Relaxed surfaces of CsN8Zr2Sc4Y (P21/m)

Miller indices refer to the conventional cell with roughly a = 5.7 Å, b = 3.3 Å, c = 24.4 Å, beta = 94.4°. A slab's termination, or an adsorbate's site, needn't be the most stable one. Unless it was free, the lattice is the bulk crystal's, which may come from another functional.

A (001) slab (2 Cs, 16 N, 8 Sc, 2 Y and 4 Zr atoms), relaxed in r2SCAN:
32
Lattice="3.2847 0 0 0 5.6318 0 0 0 38.7261" pbc="T T F"
Cs 0.821 3.024 8.174
N 2.464 4.061 10.348
N 0.821 1.302 10.404
Zr 0.821 5.031 11.293
Zr 2.464 2.19 11.388
N 2.464 0.332 12.778
N 0.821 3.161 12.803
Sc 2.464 4.096 14.045
Sc 0.821 1.271 14.065
N 2.464 2.215 15.345
N 0.821 5.041 15.347
Sc 2.464 0.343 16.626
Sc 0.821 3.161 16.623
N 0.821 1.288 17.916
N 2.464 4.102 17.911
Y 2.464 2.222 19.362
Y 0.821 5.038 19.364
N 2.464 0.34 20.81
N 0.821 3.158 20.815
Sc 0.821 1.285 22.1
Sc 2.464 4.099 22.103
N 2.464 2.219 23.379
N 0.821 5.045 23.382
Sc 2.464 0.357 24.661
Sc 0.821 3.164 24.681
N 0.821 1.296 25.948
N 2.464 4.099 25.923
Zr 0.821 5.071 27.338
Zr 2.464 2.229 27.433
N 2.464 0.326 28.322
N 0.821 3.2 28.378
Cs 2.464 4.236 30.552

A (113) slab (10 Cs, 80 N, 40 Sc, 10 Y and 20 Zr atoms), relaxed in r2SCAN with the first 100 atoms held:
160
Lattice="6.5197 0 0 -2.9616 26.4785 0 0 0 33.1654" pbc="T T F"
N 0.921 7.978 12.507
N 4.189 7.978 12.512
N -0.672 16.5 12.692
N 2.579 16.5 12.687
Sc 2.545 6.432 12.937
Sc 5.797 6.452 12.94
Sc 0.945 14.966 13.123
Sc 4.203 14.969 13.122
N 0.909 4.931 13.384
N 4.159 4.91 13.37
N 0.946 21.465 13.539
Cs -0.55 23.839 13.501
N -0.699 13.428 13.55
N 2.563 13.433 13.553
N -2.267 21.503 13.583
Zr 2.525 3.19 13.736
Zr 5.762 3.283 13.756
Y 0.927 11.738 13.927
Y 4.187 11.74 13.928
Zr -0.648 20.195 14.099
Zr 2.588 20.288 14.119
N 0.86 1.975 14.272
N 4.168 2.013 14.316
N -0.707 10.05 14.304
N 2.55 10.046 14.302
Cs 2.702 26.118 14.354
N 4.204 18.547 14.471
N 0.954 18.568 14.485
Sc 0.91 8.509 14.732
Sc 4.168 8.512 14.732
Sc -0.684 17.026 14.915
Sc 2.568 17.047 14.918
N -0.734 6.978 15.162
N 2.534 6.978 15.168
N 0.924 15.5 15.342
N 4.193 15.5 15.348
Sc 0.891 5.431 15.593
Sc 4.142 5.452 15.595
Sc -0.71 13.966 15.778
Sc 2.548 13.969 15.778
N 2.504 3.91 16.025
N 5.774 3.931 16.039
N 0.908 12.433 16.209
N 4.166 12.428 16.206
N -0.709 20.465 16.194
N 2.598 20.503 16.238
Cs -2.205 22.839 16.156
Zr 0.87 2.19 16.391
Zr 4.107 2.283 16.411
Y -0.728 10.738 16.582
Y 2.532 10.74 16.583
Zr 4.216 19.195 16.754
Zr 0.933 19.288 16.774
N 5.725 0.975 16.927
N 2.513 1.013 16.971
N 0.896 9.046 16.957
N 4.157 9.05 16.96
Cs 1.047 25.118 17.009
N 2.549 17.547 17.126
N -0.701 17.568 17.14
Sc -0.745 7.509 17.388
Sc 2.513 7.512 17.387
Sc 0.913 16.047 17.573
Sc 4.181 16.026 17.57
N 0.879 5.978 17.823
N 4.131 5.978 17.818
N -0.731 14.5 17.998
N 2.538 14.5 18.003
Sc 5.755 4.431 18.248
Sc 2.488 4.452 18.251
Sc 0.893 12.969 18.433
Sc 4.155 12.966 18.433
N 0.849 2.91 18.681
N 4.119 2.931 18.695
N 4.155 19.465 18.849
Cs 2.659 21.839 18.811
N -0.747 11.433 18.864
N 2.511 11.428 18.861
N 0.943 19.503 18.893
Zr 5.735 1.19 19.046
Zr 2.452 1.283 19.067
Y 0.877 9.74 19.238
Y 4.137 9.738 19.238
Zr 2.561 18.195 19.409
Zr -0.722 18.288 19.43
N 0.858 0.013 19.627
N -0.759 8.046 19.612
N 2.502 8.05 19.615
N 1.109 26.453 19.583
Cs -0.608 24.118 19.665
N 0.894 16.547 19.781
N 4.164 16.568 19.795
Sc 0.858 6.512 20.043
Sc 4.12 6.509 20.043
Sc -0.742 15.047 20.228
Sc 2.526 15.026 20.225
N 2.476 4.978 20.473
N 5.744 4.978 20.478
N 0.883 13.5 20.658
N 4.134 13.5 20.653
Cs 2.68 23.966 5.78
N -2.313 22.707 7.732
N 1.017 22.989 7.98
Zr 2.61 21.903 8.703
Zr -0.651 22.01 8.663
N 0.964 20.281 9.307
N 4.225 20.278 9.4
Sc 2.598 18.938 9.809
Sc -0.671 18.957 9.798
Cs 1.15 24.945 9.985
N 0.956 17.36 10.232
N 4.211 17.359 10.223
Sc -0.677 15.969 10.612
Sc 2.582 15.962 10.611
N 2.588 22.421 10.753
N -0.637 22.461 10.786
N 0.939 14.373 10.979
N 4.198 14.375 10.984
Y -0.695 12.769 11.216
Y 2.566 12.766 11.215
Zr 0.981 21.245 11.396
Zr -2.291 21.291 11.392
N 0.93 11.026 11.723
N 4.188 11.025 11.722
N -0.665 19.51 11.89
N 2.588 19.527 11.902
Sc -0.707 9.547 12.16
Sc 2.551 9.543 12.161
Sc 0.961 18.042 12.292
Sc 4.212 18.051 12.295
Sc 0.842 3.436 20.873
Sc 4.112 3.427 20.871
Sc -0.748 11.935 21.005
Sc 2.51 11.931 21.006
N 2.469 1.968 21.276
N 5.735 1.951 21.263
N 0.874 10.452 21.442
N 4.135 10.453 21.444
Zr 0.822 0.234 21.769
Zr 4.094 0.187 21.773
Y -0.762 8.712 21.95
Y 2.498 8.709 21.949
N 0.864 7.106 22.187
N 4.125 7.103 22.182
N -0.521 25.496 22.379
N 2.774 25.536 22.412
Sc 2.481 5.51 22.553
Sc 5.741 5.517 22.554
N 0.847 4.119 22.933
N 4.112 4.12 22.942
Cs -2.308 23.011 23.181
Sc 2.474 2.521 23.367
Sc 5.725 2.54 23.356
N 4.098 1.201 23.765
N 0.839 1.197 23.858
Zr -0.507 25.946 24.503
Zr 2.751 26.054 24.462
N -2.175 24.968 25.186
N 1.155 25.25 25.433
Cs 2.681 23.991 27.386

A (10-3) slab (10 Cs, 80 N, 40 Sc, 10 Y and 20 Zr atoms), relaxed in r2SCAN:
160
Lattice="3.2847 0 0 0 29.105 0 0 0 39.7109" pbc="T T F"
N 0.821 17.387 8.254
Zr 2.464 16.242 8.582
N 0.821 14.474 8.964
Y 2.464 6.792 9.212
Sc 2.464 13.077 9.165
Cs 2.464 22.547 9.151
N 0.821 11.448 9.288
N 0.821 4.993 9.36
N 0.821 8.399 9.357
Sc 2.464 10.008 9.37
Sc 2.464 3.468 9.518
N 0.821 1.844 9.618
Sc 2.464 0.353 9.714
N 0.821 27.846 9.728
N 0.821 24.886 9.776
Zr 2.464 26.277 9.818
Cs 0.821 18.876 10.379
N 2.464 16.362 10.734
Zr 0.821 15.089 11.138
N 2.464 13.236 11.305
Sc 0.821 11.679 11.438
N 2.464 10.069 11.542
N 2.464 6.939 11.637
Sc 0.821 8.51 11.591
N 2.464 3.511 11.688
Y 0.821 5.285 11.656
Sc 0.821 1.969 11.805
N 2.464 0.334 11.866
Zr 0.821 24.494 11.932
N 2.464 26.285 11.907
Sc 0.821 27.909 11.982
N 2.464 23.222 12.096
N 0.821 14.814 13.281
Zr 2.464 13.527 13.527
N 0.821 11.756 13.696
Sc 2.464 10.215 13.799
N 0.821 8.573 13.89
N 0.821 1.963 14.043
Y 2.464 3.741 14.05
Sc 2.464 7.035 13.969
Cs 2.464 19.179 13.992
Sc 2.464 0.397 14.14
N 0.821 5.419 14.056
Zr 2.464 22.888 14.215
N 0.821 24.672 14.226
Sc 2.464 26.249 14.247
N 0.821 27.857 14.16
N 0.821 21.585 14.479
N 2.464 13.406 15.716
Cs 0.821 15.969 15.729
N 2.464 10.256 16.046
Zr 0.821 12.102 16.017
Sc 0.821 8.692 16.13
N 2.464 7.065 16.238
N 2.464 0.4 16.348
Sc 0.821 5.505 16.331
Y 0.821 2.168 16.393
N 2.464 3.874 16.411
Sc 0.821 27.895 16.427
Sc 0.821 24.652 16.532
N 2.464 26.288 16.45
Zr 0.821 21.337 16.621
N 2.464 23.105 16.581
N 2.464 20.035 16.815
N 0.821 11.747 18.114
Zr 2.464 10.443 18.324
N 0.821 8.698 18.416
Sc 2.464 7.158 18.519
N 0.821 5.514 18.6
Y 2.464 0.577 18.703
N 0.821 2.305 18.743
Sc 2.464 3.941 18.668
Sc 2.464 26.306 18.725
N 0.821 27.93 18.653
N 0.821 24.712 18.779
Zr 2.464 19.694 18.912
N 0.821 21.503 18.928
Sc 2.464 23.08 18.865
Cs 2.464 15.895 19.046
N 0.821 18.389 19.218
N 2.464 10.28 20.493
Cs 0.821 12.773 20.665
Sc 0.821 5.588 20.846
N 2.464 7.165 20.783
Zr 0.821 8.974 20.799
N 2.464 3.956 20.932
Sc 0.821 2.362 20.986
Sc 0.821 24.727 21.043
N 2.464 26.363 20.968
Y 0.821 28.091 21.008
N 2.464 0.738 21.057
N 2.464 23.154 21.111
Sc 0.821 21.51 21.192
N 2.464 19.97 21.295
Zr 0.821 18.225 21.387
N 2.464 16.921 21.597
N 0.821 8.633 22.896
N 0.821 5.563 23.13
Zr 2.464 7.331 23.09
Sc 2.464 4.016 23.179
Sc 2.464 0.773 23.284
N 0.821 2.38 23.261
N 0.821 24.794 23.3
Y 2.464 26.5 23.318
Sc 2.464 23.163 23.379
N 0.821 28.268 23.363
N 0.821 21.603 23.473
Sc 2.464 19.976 23.581
Zr 2.464 16.566 23.694
N 0.821 18.412 23.665
Cs 2.464 12.699 23.982
N 0.821 15.262 23.995
N 2.464 7.083 25.232
Sc 0.821 2.419 25.463
N 2.464 3.996 25.485
Zr 0.821 5.78 25.496
N 2.464 0.811 25.551
Sc 0.821 28.271 25.571
Cs 0.821 9.489 25.719
Sc 0.821 21.633 25.741
N 2.464 23.249 25.655
Y 0.821 24.927 25.661
N 2.464 26.705 25.668
N 2.464 20.095 25.821
Sc 0.821 18.453 25.912
N 2.464 16.912 26.015
Zr 0.821 15.141 26.183
N 2.464 13.854 26.43
N 0.821 5.446 27.615
Sc 2.464 0.759 27.728
N 0.821 2.383 27.804
Zr 2.464 4.174 27.779
N 0.821 28.334 27.844
Sc 2.464 26.699 27.906
N 0.821 25.157 28.023
Sc 2.464 20.158 28.12
N 0.821 21.729 28.073
Y 2.464 23.383 28.055
N 0.821 18.599 28.169
Sc 2.464 16.989 28.273
N 0.821 15.432 28.406
Zr 2.464 13.579 28.573
N 0.821 12.306 28.976
Cs 2.464 9.792 29.332
Zr 0.821 2.391 29.893
N 2.464 3.782 29.935
N 2.464 0.822 29.983
Sc 0.821 28.315 29.996
N 2.464 26.824 30.093
Sc 0.821 25.2 30.193
Sc 0.821 18.66 30.341
N 2.464 17.22 30.423
N 2.464 20.269 30.354
N 2.464 23.675 30.351
Sc 0.821 15.591 30.546
Y 0.821 21.876 30.498
Cs 0.821 6.121 30.559
N 2.464 14.194 30.747
Zr 0.821 12.426 31.129
N 2.464 11.281 31.457
